Relaxed structures from a DFT study of these cases:
- Ni in place of one Al atom in the top plane of the Al/Sc-terminated Al3Sc(111) surface
- Ni in place of one Al atom 2.5 Å below the Al/Sc-terminated Al3Sc(111) surface
- Ni in place of one Al atom 4.9 Å below the Al/Sc-terminated Al3Sc(111) surface

They can include metastable forms, forms that only their symmetry keeps from distorting, and reference structures, such as a clean host or a free molecule. Many lattices were held, and may come from another functional. Learned potentials proposed many of the starting structures, and made any amorphous part.

A slab (53 Al, 1 Ni and 18 Sc atoms), relaxed in rev-vdW-DF2 with the first 24 atoms held:
72
Lattice="10.0212 0 0 -5.0106 8.6786 0 0 0 25.3" pbc="T T F"
Sc 3.34 0 5.5
Al 8.351 0 5.5
Al 0.835 1.446 5.5
Al 5.846 1.446 5.5
Sc -1.67 2.893 5.5
Al 3.34 2.893 5.5
Al 0.835 4.339 5.5
Al 5.846 4.339 5.5
Al -1.67 5.786 5.5
Sc 3.34 5.786 5.5
Al -4.176 7.232 5.5
Al 0.835 7.232 5.5
Al 1.67 0 7.862
Sc 6.681 0 7.862
Al -0.835 1.446 7.862
Al 4.176 1.446 7.862
Sc 1.67 2.893 7.862
Al 6.681 2.893 7.862
Al -0.835 4.339 7.862
Al 4.175 4.339 7.862
Sc -3.34 5.786 7.862
Al 1.67 5.786 7.862
Al -0.835 7.232 7.862
Al 4.175 7.232 7.862
Sc 0 0.002 10.239
Al 5.014 0.002 10.242
Al 7.517 1.449 10.237
Al 2.503 1.453 10.241
Al 0.008 2.892 10.24
Sc 5.013 2.894 10.239
Al -2.51 4.346 10.24
Al 2.507 4.34 10.238
Sc 0 5.786 10.238
Al 5.018 5.787 10.241
Al -2.506 7.234 10.238
Al 2.506 7.236 10.241
Sc 3.337 0.006 12.622
Al 8.358 0.002 12.605
Al 0.83 1.441 12.621
Al 5.844 1.454 12.605
Sc -1.666 2.9 12.615
Al 3.339 2.896 12.609
Al 0.843 4.336 12.601
Al 5.843 4.332 12.621
Al -1.678 5.791 12.6
Sc 3.348 5.786 12.622
Al -4.173 7.233 12.609
Al 0.828 7.22 12.609
Sc 1.665 8.671 14.939
Al 1.689 0.008 15.038
Al 4.157 1.444 15.015
Al 9.155 1.476 15.034
Sc 1.67 2.902 14.961
Al 6.722 2.881 15.034
Al -0.83 4.349 14.987
Al 4.172 4.359 15.038
Sc -3.333 5.791 14.96
Al 1.709 5.774 15.009
Al 4.183 7.215 15.016
Al -0.865 7.26 15.009
Ni 7.479 1.382 16.958
Sc 9.99 0.021 17.342
Sc 5.044 2.876 17.342
Sc -0.006 5.776 17.288
Al -0.084 2.889 17.435
Al 7.552 4.269 17.437
Al 2.499 7.237 17.403
Al 0.007 8.676 17.403
Al 2.508 1.432 17.51
Al 2.517 4.359 17.54
Al 4.995 5.781 17.511
Al -2.494 7.254 17.54

A slab (53 Al, 1 Ni and 18 Sc atoms), relaxed in rev-vdW-DF2 with the first 24 atoms held:
72
Lattice="10.0212 0 0 -5.0106 8.6786 0 0 0 25.3" pbc="T T F"
Sc 3.34 0 5.5
Al 8.351 0 5.5
Al 0.835 1.446 5.5
Al 5.846 1.446 5.5
Sc -1.67 2.893 5.5
Al 3.34 2.893 5.5
Al 0.835 4.339 5.5
Al 5.846 4.339 5.5
Al -1.67 5.786 5.5
Sc 3.34 5.786 5.5
Al -4.176 7.232 5.5
Al 0.835 7.232 5.5
Al 1.67 0 7.862
Sc 6.681 0 7.862
Al -0.835 1.446 7.862
Al 4.176 1.446 7.862
Sc 1.67 2.893 7.862
Al 6.681 2.893 7.862
Al -0.835 4.339 7.862
Al 4.175 4.339 7.862
Sc -3.34 5.786 7.862
Al 1.67 5.786 7.862
Al -0.835 7.232 7.862
Al 4.175 7.232 7.862
Al 5.014 0 10.242
Al 7.514 1.444 10.234
Al 2.508 1.451 10.234
Al 0.011 2.893 10.233
Sc 5.01 2.892 10.243
Al -2.511 4.35 10.233
Al 2.511 4.342 10.232
Sc 0.004 5.792 10.245
Al 5.013 5.791 10.234
Al -2.506 7.239 10.231
Al 2.502 7.236 10.242
Sc 5.01 8.677 10.243
Sc 3.335 0.004 12.616
Al 0.843 1.441 12.609
Al 5.847 1.433 12.619
Sc -1.663 2.907 12.565
Al 3.337 2.89 12.621
Al 0.856 4.333 12.595
Al 5.836 4.345 12.609
Al -1.687 5.802 12.595
Sc 3.345 5.784 12.616
Al 5.844 7.228 12.62
Al 3.327 8.674 12.619
Al 0.835 7.235 12.651
Al -0.788 1.387 14.887
Al 6.604 2.905 14.887
Al -0.782 4.433 14.859
Al 4.159 1.436 15.032
Sc 1.65 2.891 14.98
Al 4.158 4.358 15.045
Al 1.704 5.775 15.03
Sc 6.687 5.768 14.98
Al 4.172 7.214 15.032
Al -0.864 7.257 15.029
Al -3.317 8.674 15.045
Sc 6.712 0.057 15.088
Ni -1.639 2.951 16.479
Sc 9.912 0.102 17.304
Sc 5.151 2.851 17.303
Sc -0.061 5.684 17.281
Al 2.495 7.099 17.421
Al -0.114 8.606 17.42
Al 2.538 1.389 17.528
Al 2.561 4.349 17.516
Al 4.941 5.787 17.526
Al -2.528 7.288 17.516
Al 0.331 2.904 17.828
Al -2.664 4.634 17.829

A slab (53 Al, 1 Ni and 18 Sc atoms), relaxed in rev-vdW-DF2 with the first 24 atoms held:
72
Lattice="10.0212 0 0 -5.0106 8.6786 0 0 0 25.3" pbc="T T F"
Sc 3.34 0 5.5
Al 8.351 0 5.5
Al 0.835 1.446 5.5
Al 5.846 1.446 5.5
Sc -1.67 2.893 5.5
Al 3.34 2.893 5.5
Al 0.835 4.339 5.5
Al 5.846 4.339 5.5
Al -1.67 5.786 5.5
Sc 3.34 5.786 5.5
Al -4.176 7.232 5.5
Al 0.835 7.232 5.5
Al 1.67 0 7.862
Sc 6.681 0 7.862
Al -0.835 1.446 7.862
Al 4.176 1.446 7.862
Sc 1.67 2.893 7.862
Al 6.681 2.893 7.862
Al -0.835 4.339 7.862
Al 4.175 4.339 7.862
Sc -3.34 5.786 7.862
Al 1.67 5.786 7.862
Al -0.835 7.232 7.862
Al 4.175 7.232 7.862
Sc 0.007 0.004 10.242
Al 5.012 -0.001 10.238
Al 2.509 1.448 10.235
Al 7.514 1.442 10.227
Al 0.009 2.896 10.242
Sc 5.011 2.9 10.242
Al -2.507 4.348 10.242
Al 2.499 4.339 10.244
Al 5.01 5.789 10.235
Al -2.502 7.226 10.244
Al 2.505 7.233 10.237
Sc -0.003 5.78 10.252
Al 8.357 0.003 12.603
Al 0.835 1.455 12.619
Al 5.845 1.452 12.603
Al 3.335 2.899 12.604
Sc 8.344 2.881 12.574
Al 5.853 4.344 12.618
Sc 3.333 5.789 12.611
Al -4.167 7.23 12.604
Al 0.841 7.243 12.602
Sc -1.664 8.674 12.611
Al 0.774 4.352 12.699
Al -1.629 5.739 12.7
Sc 6.691 0.018 14.931
Al 1.707 0 14.995
Al 4.18 1.409 15.003
Al -0.844 1.581 14.992
Sc 1.694 2.882 14.966
Al 6.8 2.952 14.991
Ni -0.809 4.383 14.976
Al 4.157 4.372 14.994
Al 1.622 5.752 14.997
Sc 6.659 5.802 14.965
Al -0.841 7.174 14.998
Al 4.141 7.217 15.003
Sc 0 0.027 17.255
Sc 5.033 2.907 17.255
Al -0.041 2.951 17.342
Al -2.435 4.334 17.342
Sc 0.004 5.793 17.317
Al 5.008 0.012 17.469
Al 2.542 1.443 17.474
Al 7.521 1.455 17.491
Al 2.535 4.37 17.501
Al 4.99 5.816 17.473
Al 2.516 7.236 17.468
Al -2.494 7.273 17.5

A slab (53 Al, 1 Ni and 18 Sc atoms), relaxed in rev-vdW-DF2 with the first 24 atoms held:
72
Lattice="10.0212 0 0 -5.0106 8.6786 0 0 0 25.3" pbc="T T F"
Sc 3.34 0 5.5
Al 8.351 0 5.5
Al 0.835 1.446 5.5
Al 5.846 1.446 5.5
Sc -1.67 2.893 5.5
Al 3.34 2.893 5.5
Al 0.835 4.339 5.5
Al 5.846 4.339 5.5
Al -1.67 5.786 5.5
Sc 3.34 5.786 5.5
Al -4.176 7.232 5.5
Al 0.835 7.232 5.5
Al 1.67 0 7.862
Sc 6.681 0 7.862
Al -0.835 1.446 7.862
Al 4.176 1.446 7.862
Sc 1.67 2.893 7.862
Al 6.681 2.893 7.862
Al -0.835 4.339 7.862
Al 4.175 4.339 7.862
Sc -3.34 5.786 7.862
Al 1.67 5.786 7.862
Al -0.835 7.232 7.862
Al 4.175 7.232 7.862
Al 5.019 0.004 10.238
Al 2.505 1.456 10.238
Al 7.516 1.452 10.236
Al -0.003 2.898 10.227
Sc 5.004 2.881 10.2
Al 2.511 4.342 10.236
Sc -0.007 5.788 10.234
Al -2.502 7.237 10.23
Al 2.512 7.231 10.226
Sc -5.005 8.673 10.234
Al 7.454 4.348 10.318
Al 5.049 5.736 10.318
Sc 3.347 0.011 12.6
Al 8.362 0.005 12.591
Al 0.854 1.435 12.596
Al 5.849 1.573 12.585
Sc -1.632 2.88 12.601
Al 3.449 2.959 12.585
Al 0.835 4.352 12.591
Ni 5.869 4.379 12.604
Al -1.759 5.737 12.596
Sc 3.311 5.812 12.601
Al 5.849 7.129 12.596
Al 0.816 7.243 12.596
Sc 6.68 0.02 14.915
Sc 1.69 2.902 14.915
Al 6.675 2.95 14.881
Al 4.23 4.362 14.881
Al 1.695 0.008 14.98
Al 4.158 1.413 15
Al -0.853 1.49 15.002
Al -0.843 4.319 14.993
Sc -3.329 5.804 14.975
Al 1.719 5.791 15.003
Al 4.163 7.213 14.993
Al -0.84 7.257 14.981
Sc 5.019 2.906 17.236
Sc 0.004 0.007 17.271
Sc 0.006 5.792 17.271
Al -2.48 4.305 17.435
Al 4.971 5.789 17.434
Al 5.008 0.015 17.468
Al 2.522 1.45 17.469
Al 7.535 1.476 17.48
Al -0.002 2.899 17.484
Al 2.523 4.369 17.481
Al 2.513 7.232 17.485
Al -2.477 7.28 17.478
